Relaxed surfaces of WMo8 (I4/mmm)

Miller indices refer to the conventional cell with roughly a = 9.5 Å, c = 3.2 Å. A slab's termination, or an adsorbate's site, needn't be the most stable one. Unless it was free, the lattice is the bulk crystal's, which may come from another functional.

A (110) slab (16 Mo and 2 W atoms), relaxed in RPBE:
18
Lattice="3.1773 0 0 1.5886 6.7408 0 0 0 25.9782" pbc="T T F"
Mo 0 0 7.458
Mo 1.589 2.252 7.468
Mo 3.177 4.489 7.468
W 1.589 0 9.604
Mo 3.177 2.247 9.607
Mo 1.589 4.494 9.607
Mo 0 0 11.863
Mo 1.589 2.248 11.865
Mo 3.177 4.493 11.865
Mo 1.589 0 14.115
Mo 3.177 2.248 14.113
Mo 1.589 4.493 14.113
W 0 0 16.375
Mo 1.589 2.247 16.372
Mo 3.177 4.494 16.372
Mo 1.589 0 18.52
Mo 3.177 2.252 18.51
Mo 1.589 4.489 18.51

A (110) slab with H added as an adsorbate (1 H, 32 Mo and 4 W atoms), relaxed in RPBE with the first 18 atoms held:
37
Lattice="6.3545 0 0 1.5886 6.7408 0 0 0 25.9782" pbc="T T F"
Mo 0 0 6.208
Mo 3.177 0 6.208
Mo 1.589 2.252 6.218
Mo 4.766 2.252 6.218
Mo 3.177 4.489 6.218
Mo 6.355 4.489 6.218
W 1.589 0 8.354
W 4.766 0 8.354
Mo 3.177 2.247 8.357
Mo 6.355 2.247 8.357
Mo 1.589 4.494 8.357
Mo 4.766 4.494 8.357
Mo 0 0 10.613
Mo 3.177 0 10.613
Mo 1.589 2.248 10.615
Mo 4.766 2.248 10.615
Mo 3.177 4.493 10.615
Mo 6.355 4.493 10.615
Mo 1.589 0 12.864
Mo 3.179 2.248 12.863
Mo 6.353 2.249 12.864
Mo 1.59 4.491 12.864
Mo 4.765 4.492 12.864
Mo 6.355 6.74 12.864
W 3.18 0.002 15.122
Mo 1.59 2.246 15.132
Mo 4.765 2.24 15.12
Mo 3.177 4.495 15.13
Mo 6.355 4.494 15.134
W 7.94 6.74 15.122
Mo 4.768 0.003 17.294
Mo 3.178 2.228 17.283
Mo 6.358 2.224 17.281
Mo 1.589 4.509 17.283
Mo 4.763 4.506 17.257
Mo 3.172 6.707 17.276
H 1.589 2.929 18.391

A (110) slab with H added as an adsorbate (1 H, 32 Mo and 4 W atoms), relaxed in RPBE with the first 18 atoms held:
37
Lattice="6.3545 0 0 1.5886 6.7408 0 0 0 25.9782" pbc="T T F"
Mo 0 0 6.208
Mo 3.177 0 6.208
Mo 1.589 2.252 6.218
Mo 4.766 2.252 6.218
Mo 3.177 4.489 6.218
Mo 6.355 4.489 6.218
W 1.589 0 8.354
W 4.766 0 8.354
Mo 3.177 2.247 8.357
Mo 6.355 2.247 8.357
Mo 1.589 4.494 8.357
Mo 4.766 4.494 8.357
Mo 0 0 10.613
Mo 3.177 0 10.613
Mo 1.589 2.248 10.615
Mo 4.766 2.248 10.615
Mo 3.177 4.493 10.615
Mo 6.355 4.493 10.615
Mo 1.59 0.001 12.864
Mo 4.764 0.003 12.864
Mo 3.177 2.248 12.865
Mo 6.355 2.247 12.866
Mo 1.589 4.495 12.864
Mo 4.765 4.493 12.863
W 0.001 0 15.136
Mo 4.765 2.249 15.135
Mo 1.589 2.251 15.13
Mo 3.18 4.496 15.119
Mo 6.352 4.493 15.116
W 4.765 6.735 15.121
Mo 3.174 2.265 17.26
Mo 6.355 2.274 17.281
Mo 1.584 4.46 17.264
Mo 4.768 4.497 17.281
Mo 3.182 6.724 17.298
Mo 6.355 6.715 17.295
H 6.351 0.693 18.391

A (110) slab with H added as an adsorbate (1 H, 32 Mo and 4 W atoms), relaxed in RPBE with the first 18 atoms held:
37
Lattice="6.3545 0 0 1.5886 6.7408 0 0 0 25.9782" pbc="T T F"
Mo 0 0 6.208
Mo 3.177 0 6.208
Mo 1.589 2.252 6.218
Mo 4.766 2.252 6.218
Mo 3.177 4.489 6.218
Mo 6.355 4.489 6.218
W 1.589 0 8.354
W 4.766 0 8.354
Mo 3.177 2.247 8.357
Mo 6.355 2.247 8.357
Mo 1.589 4.494 8.357
Mo 4.766 4.494 8.357
Mo 0 0 10.613
Mo 3.177 0 10.613
Mo 1.589 2.248 10.615
Mo 4.766 2.248 10.615
Mo 3.177 4.493 10.615
Mo 6.355 4.493 10.615
Mo 1.589 -0.001 12.863
Mo 4.766 0.001 12.863
Mo 6.354 2.249 12.865
Mo 3.178 2.251 12.863
Mo 1.589 4.492 12.865
Mo 4.766 4.489 12.863
W 0 0 15.132
W 3.177 0 15.092
Mo 4.767 2.245 15.131
Mo 1.589 2.252 15.133
Mo 3.177 4.496 15.131
Mo 6.354 4.488 15.133
Mo 1.621 0 17.283
Mo 4.734 0 17.283
Mo 3.176 2.26 17.274
Mo 6.358 2.276 17.285
Mo 1.585 4.465 17.285
Mo 4.767 4.481 17.274
H 0 0 18.363

A (110) slab with CO added as an adsorbate (1 C, 32 Mo, 1 O and 4 W atoms), relaxed in RPBE with the first 18 atoms held:
38
Lattice="6.3545 0 0 1.5886 6.7408 0 0 0 25.9782" pbc="T T F"
Mo 0 0 6.208
Mo 3.177 0 6.208
Mo 1.589 2.252 6.218
Mo 4.766 2.252 6.218
Mo 3.177 4.489 6.218
Mo 6.355 4.489 6.218
W 1.589 0 8.354
W 4.766 0 8.354
Mo 3.177 2.247 8.357
Mo 6.355 2.247 8.357
Mo 1.589 4.494 8.357
Mo 4.766 4.494 8.357
Mo 0 0 10.613
Mo 3.177 0 10.613
Mo 1.589 2.248 10.615
Mo 4.766 2.248 10.615
Mo 3.177 4.493 10.615
Mo 6.355 4.493 10.615
Mo 1.595 0.001 12.868
Mo 3.185 2.246 12.862
Mo 6.353 2.25 12.862
Mo 1.595 4.493 12.866
Mo 4.769 4.503 12.856
Mo 6.359 6.731 12.859
W 3.184 0.014 15.136
W 6.354 0.004 15.137
Mo 1.598 2.248 15.116
Mo 4.763 2.251 15.058
Mo 3.189 4.484 15.136
Mo 6.354 4.48 15.137
Mo 4.779 0.012 17.282
Mo 3.218 2.237 17.336
Mo 6.447 2.232 17.343
Mo 1.584 4.542 17.28
Mo 4.765 4.5 17.258
Mo 3.168 6.677 17.293
C 1.474 2.355 18.786
O 2.446 2.384 19.562

A (301) slab (32 Mo and 4 W atoms), relaxed in RPBE:
36
Lattice="8.2554 0 0 2.7514 7.7835 0 0 0 21.4839" pbc="T T F"
Mo 2.753 0.007 7.45
Mo 0.924 2.593 7.45
Mo 5.505 0.008 7.455
W 3.669 2.594 7.476
Mo 6.407 2.596 7.452
Mo 1.842 5.188 7.455
Mo 4.583 5.175 7.452
Mo 7.342 5.192 7.46
Mo 11.001 7.78 7.454
W 1.832 1.296 9.612
Mo 4.585 1.298 9.62
Mo 7.338 1.299 9.609
Mo 2.752 3.89 9.62
Mo 5.504 3.892 9.615
Mo 8.254 3.891 9.604
Mo 3.67 6.486 9.609
Mo 6.42 6.485 9.604
Mo 9.173 6.487 9.605
W 0.002 0.001 11.872
Mo 3.668 2.594 11.879
Mo 6.421 2.595 11.88
Mo 9.171 2.595 11.875
Mo 4.587 5.189 11.88
Mo 7.337 5.188 11.869
Mo 10.089 5.19 11.864
Mo 5.503 7.781 11.875
Mo 8.256 7.783 11.864
Mo 1.84 1.301 14.03
Mo 4.584 1.289 14.029
Mo 7.337 1.29 14.034
Mo 2.744 3.893 14.029
Mo 5.499 3.888 14.024
Mo 8.258 3.905 14.032
Mo 3.662 6.487 14.034
Mo 6.434 6.485 14.032
W 9.172 6.486 14.008

A (301) slab with H added as an adsorbate (1 H, 32 Mo and 4 W atoms), relaxed in RPBE with the first 18 atoms held:
37
Lattice="8.2554 0 0 2.7514 7.7835 0 0 0 21.4839" pbc="T T F"
Mo 2.753 0.007 6.2
Mo 5.505 0.008 6.205
Mo 0.924 2.593 6.2
W 3.669 2.594 6.226
Mo 6.407 2.596 6.202
Mo 1.842 5.188 6.205
Mo 4.583 5.175 6.202
Mo 7.342 5.192 6.21
Mo 11.001 7.78 6.204
W 1.832 1.296 8.362
Mo 4.585 1.298 8.37
Mo 7.338 1.299 8.359
Mo 2.752 3.89 8.37
Mo 5.504 3.892 8.365
Mo 8.254 3.891 8.354
Mo 3.67 6.486 8.359
Mo 6.42 6.485 8.354
Mo 9.173 6.487 8.355
W 0.004 0.003 10.623
Mo 2.753 0.006 10.626
Mo 5.503 0.002 10.614
Mo 0.923 2.593 10.626
Mo 3.666 2.592 10.627
Mo 6.42 2.594 10.637
Mo 1.836 5.187 10.614
Mo 4.586 5.189 10.637
Mo 7.34 5.191 10.623
Mo 1.85 1.308 12.778
Mo 4.588 1.284 12.787
Mo 7.336 1.292 12.782
Mo 2.74 3.898 12.787
Mo 5.485 3.878 12.79
Mo 8.264 3.926 12.812
Mo 3.663 6.486 12.782
Mo 6.456 6.483 12.812
W 9.19 6.499 12.756
H 6.764 4.784 13.923

A (301) slab with H added as an adsorbate (1 H, 32 Mo and 4 W atoms), relaxed in RPBE with the first 18 atoms held:
37
Lattice="8.2554 0 0 2.7514 7.7835 0 0 0 21.4839" pbc="T T F"
Mo 2.753 0.007 6.2
Mo 5.505 0.008 6.205
Mo 0.924 2.593 6.2
W 3.669 2.594 6.226
Mo 6.407 2.596 6.202
Mo 1.842 5.188 6.205
Mo 4.583 5.175 6.202
Mo 7.342 5.192 6.21
Mo 11.001 7.78 6.204
W 1.832 1.296 8.362
Mo 4.585 1.298 8.37
Mo 7.338 1.299 8.359
Mo 2.752 3.89 8.37
Mo 5.504 3.892 8.365
Mo 8.254 3.891 8.354
Mo 3.67 6.486 8.359
Mo 6.42 6.485 8.354
Mo 9.173 6.487 8.355
W 0.002 0.001 10.623
Mo 2.747 0.002 10.627
Mo 5.506 0.001 10.622
Mo 0.917 2.589 10.627
Mo 3.668 2.594 10.631
Mo 6.422 2.594 10.629
Mo 1.837 5.191 10.622
Mo 4.586 5.191 10.629
Mo 7.334 5.186 10.622
Mo 1.829 1.294 12.773
Mo 4.592 1.296 12.781
Mo 7.335 1.296 12.792
Mo 2.752 3.897 12.781
Mo 5.48 3.875 12.778
Mo 8.244 3.896 12.804
Mo 3.667 6.484 12.792
Mo 6.421 6.474 12.804
W 9.183 6.494 12.777
H 7.91 5.594 13.912

A (301) slab with CO added as an adsorbate (1 C, 32 Mo, 1 O and 4 W atoms), relaxed in RPBE with the first 18 atoms held:
38
Lattice="8.2554 0 0 2.7514 7.7835 0 0 0 21.4839" pbc="T T F"
Mo 2.753 0.007 6.2
Mo 5.505 0.008 6.205
Mo 0.924 2.593 6.2
W 3.669 2.594 6.226
Mo 6.407 2.596 6.202
Mo 1.842 5.188 6.205
Mo 4.583 5.175 6.202
Mo 7.342 5.192 6.21
Mo 11.001 7.78 6.204
W 1.832 1.296 8.362
Mo 4.585 1.298 8.37
Mo 7.338 1.299 8.359
Mo 2.752 3.89 8.37
Mo 5.504 3.892 8.365
Mo 8.254 3.891 8.354
Mo 3.67 6.486 8.359
Mo 6.42 6.485 8.354
Mo 9.173 6.487 8.355
Mo 2.763 0.008 10.639
Mo 5.502 0.002 10.606
Mo 3.659 2.606 10.615
Mo 6.408 2.588 10.641
Mo 9.165 2.592 10.632
Mo 1.853 5.162 10.587
Mo 4.594 5.193 10.636
Mo 7.348 5.189 10.633
W 2.748 7.774 10.635
Mo 1.832 1.304 12.772
Mo 7.377 1.314 12.796
Mo 2.723 3.928 12.767
Mo 5.499 3.898 12.768
Mo 8.245 3.902 12.785
Mo 3.668 6.499 12.789
Mo 6.401 6.454 12.792
Mo 4.572 1.313 12.857
W 9.146 6.531 12.854
C 8.327 7.675 14.286
O 5.022 0.672 15.085

A (301) slab with CO added as an adsorbate (1 C, 32 Mo, 1 O and 4 W atoms), relaxed in RPBE with the first 18 atoms held:
38
Lattice="8.2554 0 0 2.7514 7.7835 0 0 0 21.4839" pbc="T T F"
Mo 2.753 0.007 6.2
Mo 5.505 0.008 6.205
Mo 0.924 2.593 6.2
W 3.669 2.594 6.226
Mo 6.407 2.596 6.202
Mo 1.842 5.188 6.205
Mo 4.583 5.175 6.202
Mo 7.342 5.192 6.21
Mo 11.001 7.78 6.204
W 1.832 1.296 8.362
Mo 4.585 1.298 8.37
Mo 7.338 1.299 8.359
Mo 2.752 3.89 8.37
Mo 5.504 3.892 8.365
Mo 8.254 3.891 8.354
Mo 3.67 6.486 8.359
Mo 6.42 6.485 8.354
Mo 9.173 6.487 8.355
W 0.011 0.002 10.635
Mo 5.51 0.002 10.62
Mo 3.668 2.585 10.641
Mo 6.431 2.605 10.642
Mo 9.169 2.599 10.615
Mo 4.581 5.186 10.636
Mo 7.329 5.2 10.605
Mo 10.078 5.183 10.627
Mo 5.524 7.753 10.594
Mo 4.586 1.304 12.787
Mo 7.307 1.257 12.802
Mo 2.789 3.912 12.795
Mo 5.495 3.894 12.767
Mo 3.651 6.489 12.793
Mo 6.413 6.514 12.77
W 9.166 6.49 12.754
Mo 1.798 1.353 12.867
Mo 8.248 3.919 12.856
C 0.961 2.465 14.31
O 8.649 3.22 15.111
